Relaxed crystal structures

Zr3Ge2 (P4/mbm), relaxed in r2SCAN+rVV10:
{"group": "P4/mbm", "cell": {"a": 7.197, "c": 3.731}, "sites": [["Zr", "4g", 0.1713, 0.6713, 0], ["Zr", "2b", 0, 0, 0.5], ["Ge", "4h", 0.3713, 0.8713, 0.5]]}

Zr3Ta2C5 (R-3m), relaxed in r2SCAN+rVV10:
{"group": "R-3m", "cell": {"a": 3.244, "c": 39.93}, "sites": [["Zr", "3a", 0, 0, 0], ["Zr", "6c", 0, 0, 0.2008], ["Ta", "6c", 0, 0, 0.3995], ["C", "3b", 0, 0, 0.5], ["C", "6c", 0, 0, 0.0972], ["C", "6c", 0, 0, 0.2984]]}

Zr5TaSi4 (P4/m), relaxed in r2SCAN+rVV10:
{"group": "P4/m", "cell": {"a": 6.965, "c": 3.721}, "sites": [["Zr", "1a", 0, 0, 0], ["Zr", "4k", 0.1794, 0.3295, 0.5], ["Ta", "1c", 0.5, 0.5, 0], ["Si", "4j", 0.1258, 0.6215, 0]]}

Zr3Ta2Ga3 (P63/mcm), relaxed in r2SCAN+rVV10:
{"group": "P6_3/mcm", "cell": {"a": 7.933, "c": 5.46}, "sites": [["Zr", "6g", 0.2488, 0, 0.25], ["Ta", "4d", "1/3", "2/3", 0], ["Ga", "6g", 0.603, 0, 0.25]]}

Zr3Ta2Ga3 (P63/mcm), relaxed in r2SCAN:
{"group": "P6_3/mcm", "cell": {"a": 7.955, "c": 5.477}, "sites": [["Zr", "6g", 0.2491, 0, 0.25], ["Ta", "4d", "1/3", "2/3", 0], ["Ga", "6g", 0.6032, 0, 0.25]]}

ZrTaC2 (I41/amd), relaxed in r2SCAN+rVV10:
{"group": "I4_1/amd", "origin": 1, "cell": {"a": 4.566, "c": 9.142}, "sites": [["Zr", "4a", 0, 0, 0], ["Ta", "4b", 0, 0, 0.5], ["C", "8e", 0, 0, 0.2542]]}
